Relaxed structures from a DFT study of SiH2OC(CH3)(CHC(CH3)(O)) adsorbed on Ru(10-15)

They can include metastable forms and reference structures, such as a clean host or a free molecule. Learned potentials proposed many of the starting structures, and made any amorphous part.

A slab (C5H9O2Ru80Si), relaxed in rev-vdW-DF2 with the first 40 atoms held:
97
Lattice="12.5651 0 0 -1.1695 10.7792 0 0 0 25" pbc="T T F"
Ru 6.883 0.747 6
Ru 6.591 3.442 6
Ru 6.299 6.136 6
Ru 6.006 8.831 6
Ru 0.308 0.034 6.134
Ru 0.016 2.728 6.134
Ru -0.276 5.423 6.134
Ru -0.569 8.118 6.134
Ru 4.544 1.856 6.803
Ru 4.252 4.551 6.803
Ru 3.96 7.246 6.803
Ru 3.667 9.941 6.803
Ru 10.535 1.143 6.937
Ru 10.242 3.838 6.937
Ru 9.95 6.533 6.937
Ru 9.657 9.227 6.937
Ru 2.498 0.271 7.607
Ru 2.205 2.966 7.607
Ru 1.913 5.661 7.607
Ru 1.621 8.355 7.607
Ru 8.196 2.252 7.741
Ru 7.903 4.947 7.741
Ru 7.611 7.642 7.741
Ru 7.318 10.337 7.741
Ru 0.159 1.381 8.411
Ru -0.134 4.075 8.411
Ru -0.426 6.77 8.411
Ru -0.718 9.465 8.411
Ru 6.149 0.667 8.544
Ru 5.857 3.362 8.544
Ru 5.564 6.057 8.544
Ru 5.272 8.752 8.544
Ru 10.385 2.49 9.214
Ru 10.092 5.185 9.214
Ru 9.8 7.88 9.214
Ru 9.508 10.574 9.214
Ru 3.81 1.777 9.348
Ru 3.518 4.471 9.348
Ru 3.225 7.166 9.348
Ru 2.933 9.861 9.348
Ru 8.331 0.913 10.003
Ru 8.055 3.6 10.01
Ru 7.747 6.285 10.002
Ru 7.456 8.989 10.018
Ru 1.759 0.183 10.121
Ru 1.476 2.887 10.113
Ru 1.179 5.579 10.117
Ru 0.885 8.27 10.133
Ru 6.005 2.019 10.802
Ru 5.71 4.704 10.801
Ru 5.422 7.406 10.806
Ru 5.126 10.097 10.803
Ru 11.678 3.995 10.938
Ru 11.4 6.706 10.94
Ru 11.099 9.377 10.934
Ru 11.974 1.302 10.974
Ru 3.639 3.121 11.643
Ru 3.335 5.811 11.646
Ru 3.046 8.512 11.642
Ru 3.911 0.425 11.651
Ru 9.622 2.417 11.719
Ru 9.343 5.101 11.708
Ru 9.055 7.748 11.701
Ru 8.743 10.537 11.711
Ru 1.601 1.549 12.321
Ru 1.321 4.206 12.316
Ru 1.01 6.905 12.334
Ru 0.701 9.607 12.341
Ru 7.533 0.84 12.477
Ru 7.258 3.514 12.472
Ru 6.954 6.19 12.474
Ru 6.72 8.908 12.595
Ru 11.926 2.644 13.121
Ru 11.593 5.309 13.12
Ru 10.997 10.751 13.133
Ru 5.31 1.939 13.232
Ru 5.02 4.639 13.233
Ru 4.717 7.29 13.241
Ru 11.299 8.07 13.217
Ru 4.418 10.063 13.242
Si 8.984 9.126 13.675
H 5.581 8.784 14.08
H 11.512 1.268 14.201
H 9.038 4.702 15.012
H 8.581 6.438 15.03
O 11.59 5.018 15.113
C 10.718 6.027 15.133
O 9.264 8.746 15.314
C 9.282 5.691 15.421
C 11.296 7.338 15.353
C 10.67 8.609 15.375
H 11.109 10.723 15.649
H -0.223 7.314 15.675
H -0.13 9.613 16.118
C 11.346 9.741 16.097
H 9.155 5.659 16.518
H 10.96 9.77 17.132

A slab (C5H9O2Ru80Si), relaxed in rev-vdW-DF2 with the first 40 atoms held:
97
Lattice="12.5651 0 0 -1.1695 10.7792 0 0 0 25" pbc="T T F"
Ru 6.883 0.747 6
Ru 6.591 3.442 6
Ru 6.299 6.136 6
Ru 6.006 8.831 6
Ru 0.308 0.034 6.134
Ru 0.016 2.728 6.134
Ru -0.276 5.423 6.134
Ru -0.569 8.118 6.134
Ru 4.544 1.856 6.803
Ru 4.252 4.551 6.803
Ru 3.96 7.246 6.803
Ru 3.667 9.941 6.803
Ru 10.535 1.143 6.937
Ru 10.242 3.838 6.937
Ru 9.95 6.533 6.937
Ru 9.657 9.227 6.937
Ru 2.498 0.271 7.607
Ru 2.205 2.966 7.607
Ru 1.913 5.661 7.607
Ru 1.621 8.355 7.607
Ru 8.196 2.252 7.741
Ru 7.903 4.947 7.741
Ru 7.611 7.642 7.741
Ru 7.318 10.337 7.741
Ru 0.159 1.381 8.411
Ru -0.134 4.075 8.411
Ru -0.426 6.77 8.411
Ru -0.718 9.465 8.411
Ru 6.149 0.667 8.544
Ru 5.857 3.362 8.544
Ru 5.564 6.057 8.544
Ru 5.272 8.752 8.544
Ru 10.385 2.49 9.214
Ru 10.092 5.185 9.214
Ru 9.8 7.88 9.214
Ru 9.508 10.574 9.214
Ru 3.81 1.777 9.348
Ru 3.518 4.471 9.348
Ru 3.225 7.166 9.348
Ru 2.933 9.861 9.348
Ru 8.352 0.907 10.012
Ru 8.05 3.594 10.025
Ru 7.764 6.295 10.011
Ru 7.47 8.99 10.013
Ru 1.769 0.188 10.102
Ru 1.468 2.889 10.115
Ru 1.182 5.586 10.107
Ru 0.891 8.275 10.118
Ru 5.986 2.007 10.798
Ru 5.691 4.713 10.792
Ru 5.419 7.4 10.795
Ru 5.127 10.105 10.795
Ru 11.959 1.309 10.941
Ru 11.386 6.682 10.938
Ru 11.087 9.384 10.945
Ru 11.676 3.995 10.966
Ru 3.931 0.415 11.637
Ru 3.659 3.121 11.576
Ru 3.344 5.824 11.641
Ru 3.046 8.512 11.647
Ru 9.625 2.409 11.737
Ru 9.314 5.109 11.719
Ru 9.04 7.795 11.733
Ru 8.749 10.5 11.743
Ru 1.595 1.507 12.321
Ru 1.313 4.257 12.323
Ru 1 6.939 12.316
Ru 0.695 9.618 12.32
Ru 7.549 0.82 12.479
Ru 7.215 3.509 12.495
Ru 6.961 6.21 12.475
Ru 6.66 8.902 12.476
Ru 11.62 5.375 13.143
Ru 11.292 8.06 13.081
Ru 11.033 10.741 13.085
Ru 12.03 2.667 13.201
Ru 4.737 7.343 13.237
Ru 4.45 10.007 13.236
Ru 5.303 1.896 13.325
Ru 4.995 4.657 13.326
Si 3.151 3.062 13.939
H 4.113 1.784 14.616
H 3.884 4.513 14.65
O 11 5.569 15.046
C 0.685 2.616 15.201
O 1.975 3.148 15.164
C -0.377 4.977 15.215
C 12.147 3.506 15.28
H 1.318 0.553 15.385
H 1.717 5.462 15.572
H 0.582 6.849 15.62
H 11.204 3.095 15.665
H 12.172 0.851 15.847
C 0.629 1.264 15.866
C 0.713 5.787 15.868
H 0.934 1.363 16.924
H 0.632 5.669 16.964

A slab (C5H9O2Ru80Si), relaxed in rev-vdW-DF2 with the first 40 atoms held:
97
Lattice="12.5651 0 0 -1.1695 10.7792 0 0 0 25" pbc="T T F"
Ru 6.883 0.747 6
Ru 6.591 3.442 6
Ru 6.299 6.136 6
Ru 6.006 8.831 6
Ru 0.308 0.034 6.134
Ru 0.016 2.728 6.134
Ru -0.276 5.423 6.134
Ru -0.569 8.118 6.134
Ru 4.544 1.856 6.803
Ru 4.252 4.551 6.803
Ru 3.96 7.246 6.803
Ru 3.667 9.941 6.803
Ru 10.535 1.143 6.937
Ru 10.242 3.838 6.937
Ru 9.95 6.533 6.937
Ru 9.657 9.227 6.937
Ru 2.498 0.271 7.607
Ru 2.205 2.966 7.607
Ru 1.913 5.661 7.607
Ru 1.621 8.355 7.607
Ru 8.196 2.252 7.741
Ru 7.903 4.947 7.741
Ru 7.611 7.642 7.741
Ru 7.318 10.337 7.741
Ru 0.159 1.381 8.411
Ru -0.134 4.075 8.411
Ru -0.426 6.77 8.411
Ru -0.718 9.465 8.411
Ru 6.149 0.667 8.544
Ru 5.857 3.362 8.544
Ru 5.564 6.057 8.544
Ru 5.272 8.752 8.544
Ru 10.385 2.49 9.214
Ru 10.092 5.185 9.214
Ru 9.8 7.88 9.214
Ru 9.508 10.574 9.214
Ru 3.81 1.777 9.348
Ru 3.518 4.471 9.348
Ru 3.225 7.166 9.348
Ru 2.933 9.861 9.348
Ru 8.349 0.904 10.004
Ru 8.055 3.604 9.998
Ru 7.753 6.291 10.002
Ru 7.475 8.991 9.998
Ru 1.766 0.189 10.134
Ru 1.474 2.879 10.124
Ru 1.172 5.59 10.135
Ru 0.894 8.267 10.118
Ru 6.002 2.018 10.792
Ru 5.687 4.7 10.8
Ru 5.407 7.404 10.803
Ru 5.118 10.097 10.793
Ru 11.961 1.304 10.919
Ru 11.658 3.988 10.93
Ru 11.395 6.676 10.922
Ru 11.1 9.395 10.902
Ru 3.631 3.117 11.646
Ru 3.378 5.835 11.592
Ru 3.069 8.513 11.63
Ru 3.926 0.422 11.657
Ru 9.018 7.792 11.746
Ru 8.76 10.493 11.741
Ru 9.626 2.402 11.752
Ru 9.312 5.098 11.755
Ru 1.565 1.516 12.321
Ru 1.248 4.158 12.425
Ru 0.724 9.623 12.399
Ru 7.547 0.826 12.466
Ru 7.285 3.496 12.463
Ru 6.965 6.205 12.479
Ru 0.923 6.923 12.462
Ru 6.689 8.896 12.464
Ru 11.122 8.092 13.047
Ru 11.826 2.589 13.087
Ru 11.449 5.314 13.094
Ru 10.975 10.714 13.114
Ru 5.335 1.923 13.23
Ru 4.768 7.381 13.25
Ru 4.47 10.031 13.23
Ru 5.065 4.611 13.343
Si 2.814 5.271 13.831
H 1.514 3.928 14.073
C 1.326 8.4 14.503
C 1.078 6.971 14.64
H 2.386 8.653 14.623
C 0.451 9.537 14.618
H 3.958 4.307 14.684
O -0.928 9.362 14.699
H -0.391 5.407 15.131
O 2.274 6.277 15.056
H 3.196 0.116 15.224
H 1.57 0.852 15.166
C 0.959 10.716 15.419
C -0.084 6.441 15.457
H 11.611 7.11 15.467
H 0.243 6.285 16.502
H 0.82 10.51 16.495

A slab (C5H9O2Ru80Si), relaxed in rev-vdW-DF2 with the first 40 atoms held:
97
Lattice="12.5651 0 0 -1.1695 10.7792 0 0 0 25" pbc="T T F"
Ru 6.883 0.747 6
Ru 6.591 3.442 6
Ru 6.299 6.136 6
Ru 6.006 8.831 6
Ru 0.308 0.034 6.134
Ru 0.016 2.728 6.134
Ru -0.276 5.423 6.134
Ru -0.569 8.118 6.134
Ru 4.544 1.856 6.803
Ru 4.252 4.551 6.803
Ru 3.96 7.246 6.803
Ru 3.667 9.941 6.803
Ru 10.535 1.143 6.937
Ru 10.242 3.838 6.937
Ru 9.95 6.533 6.937
Ru 9.657 9.227 6.937
Ru 2.498 0.271 7.607
Ru 2.205 2.966 7.607
Ru 1.913 5.661 7.607
Ru 1.621 8.355 7.607
Ru 8.196 2.252 7.741
Ru 7.903 4.947 7.741
Ru 7.611 7.642 7.741
Ru 7.318 10.337 7.741
Ru 0.159 1.381 8.411
Ru -0.134 4.075 8.411
Ru -0.426 6.77 8.411
Ru -0.718 9.465 8.411
Ru 6.149 0.667 8.544
Ru 5.857 3.362 8.544
Ru 5.564 6.057 8.544
Ru 5.272 8.752 8.544
Ru 10.385 2.49 9.214
Ru 10.092 5.185 9.214
Ru 9.8 7.88 9.214
Ru 9.508 10.574 9.214
Ru 3.81 1.777 9.348
Ru 3.518 4.471 9.348
Ru 3.225 7.166 9.348
Ru 2.933 9.861 9.348
Ru 8.347 0.909 9.998
Ru 8.046 3.596 10.002
Ru 7.768 6.296 9.998
Ru 7.472 8.988 10.004
Ru 1.766 0.184 10.124
Ru 1.464 2.895 10.135
Ru 1.186 5.572 10.118
Ru 0.889 8.274 10.134
Ru 5.979 2.005 10.8
Ru 5.699 4.71 10.803
Ru 5.41 7.403 10.793
Ru 5.125 10.103 10.792
Ru 11.951 1.293 10.93
Ru 11.687 3.981 10.922
Ru 11.392 6.7 10.902
Ru 11.084 9.389 10.919
Ru 3.924 0.422 11.646
Ru 3.671 3.14 11.592
Ru 3.362 5.818 11.63
Ru 9.311 5.098 11.746
Ru 9.052 7.798 11.741
Ru 3.049 8.507 11.657
Ru 9.605 2.404 11.755
Ru 8.749 10.486 11.751
Ru 0.688 9.601 12.321
Ru 1.541 1.463 12.426
Ru 1.016 6.929 12.399
Ru 7.577 0.801 12.463
Ru 7.258 3.511 12.479
Ru 1.215 4.229 12.461
Ru 6.981 6.202 12.464
Ru 6.67 8.911 12.466
Ru 11.416 5.397 13.047
Ru 11.742 2.619 13.094
Ru 11.267 8.019 13.114
Ru 10.949 10.674 13.087
Ru 5.061 4.687 13.25
Ru 4.762 7.336 13.23
Ru 4.458 10.007 13.23
Ru 5.358 1.917 13.342
Si 3.107 2.578 13.83
H 1.818 1.234 14.073
C 1.619 5.71 14.504
C 1.37 4.28 14.639
H 2.679 5.964 14.626
C 0.744 6.847 14.618
H 4.251 1.613 14.683
O -0.635 6.671 14.698
H -0.102 2.718 15.128
O 2.567 3.585 15.055
H 2.317 8.211 15.217
H 0.689 8.942 15.163
C 1.251 8.028 15.415
C 0.208 3.751 15.456
H 11.905 4.422 15.47
H 0.538 3.591 16.499
H 1.113 7.825 16.492

A slab (C5H9O2Ru80Si), relaxed in rev-vdW-DF2 with the first 40 atoms held:
97
Lattice="12.5651 0 0 -1.1695 10.7792 0 0 0 25" pbc="T T F"
Ru 6.883 0.747 6
Ru 6.591 3.442 6
Ru 6.299 6.136 6
Ru 6.006 8.831 6
Ru 0.308 0.034 6.134
Ru 0.016 2.728 6.134
Ru -0.276 5.423 6.134
Ru -0.569 8.118 6.134
Ru 4.544 1.856 6.803
Ru 4.252 4.551 6.803
Ru 3.96 7.246 6.803
Ru 3.667 9.941 6.803
Ru 10.535 1.143 6.937
Ru 10.242 3.838 6.937
Ru 9.95 6.533 6.937
Ru 9.657 9.227 6.937
Ru 2.498 0.271 7.607
Ru 2.205 2.966 7.607
Ru 1.913 5.661 7.607
Ru 1.621 8.355 7.607
Ru 8.196 2.252 7.741
Ru 7.903 4.947 7.741
Ru 7.611 7.642 7.741
Ru 7.318 10.337 7.741
Ru 0.159 1.381 8.411
Ru -0.134 4.075 8.411
Ru -0.426 6.77 8.411
Ru -0.718 9.465 8.411
Ru 6.149 0.667 8.544
Ru 5.857 3.362 8.544
Ru 5.564 6.057 8.544
Ru 5.272 8.752 8.544
Ru 10.385 2.49 9.214
Ru 10.092 5.185 9.214
Ru 9.8 7.88 9.214
Ru 9.508 10.574 9.214
Ru 3.81 1.777 9.348
Ru 3.518 4.471 9.348
Ru 3.225 7.166 9.348
Ru 2.933 9.861 9.348
Ru 8.351 0.907 10.002
Ru 8.051 3.604 10.01
Ru 7.761 6.297 10.005
Ru 7.466 8.991 10.016
Ru 1.765 0.191 10.127
Ru 1.474 2.878 10.133
Ru 1.185 5.577 10.125
Ru 0.884 8.266 10.13
Ru 6 2.017 10.792
Ru 5.701 4.714 10.795
Ru 5.404 7.404 10.77
Ru 5.105 10.103 10.796
Ru 11.964 1.296 10.921
Ru 11.671 3.988 10.925
Ru 11.383 6.696 10.923
Ru 11.081 9.38 10.926
Ru 3.924 0.431 11.641
Ru 3.633 3.109 11.642
Ru 3.357 5.84 11.602
Ru 3.092 8.496 11.591
Ru 9.627 2.412 11.748
Ru 9.333 5.104 11.752
Ru 9.032 7.792 11.763
Ru 8.742 10.496 11.751
Ru 1.549 1.539 12.333
Ru 0.973 6.881 12.349
Ru 1.291 4.245 12.366
Ru 7.573 0.85 12.462
Ru 7.236 3.526 12.478
Ru 6.991 6.23 12.475
Ru 6.646 8.898 12.482
Ru 0.67 9.639 12.472
Ru 11.856 2.628 13.067
Ru 11.522 5.353 13.068
Ru 11.207 8.014 13.081
Ru 10.947 10.765 13.085
Ru 5.331 1.963 13.224
Ru 4.98 4.63 13.281
Ru 4.772 7.298 13.35
Ru 4.468 10.087 13.313
Si 2.452 8.87 13.857
O 1.978 4.95 14.189
H 0.909 9.746 14.169
H 3.292 10.251 14.58
C 3.156 4.718 14.745
H 2.874 2.591 14.951
C 4.047 5.816 15.103
O 2.45 7.752 15.123
C 3.786 7.257 15.233
C 3.238 3.439 15.554
H 4.868 5.501 15.761
H 4.257 3.227 15.911
H 4.524 9.034 16.223
H 2.575 3.536 16.434
H 5.583 7.611 16.398
C 4.536 7.944 16.355
H 4.047 7.706 17.317
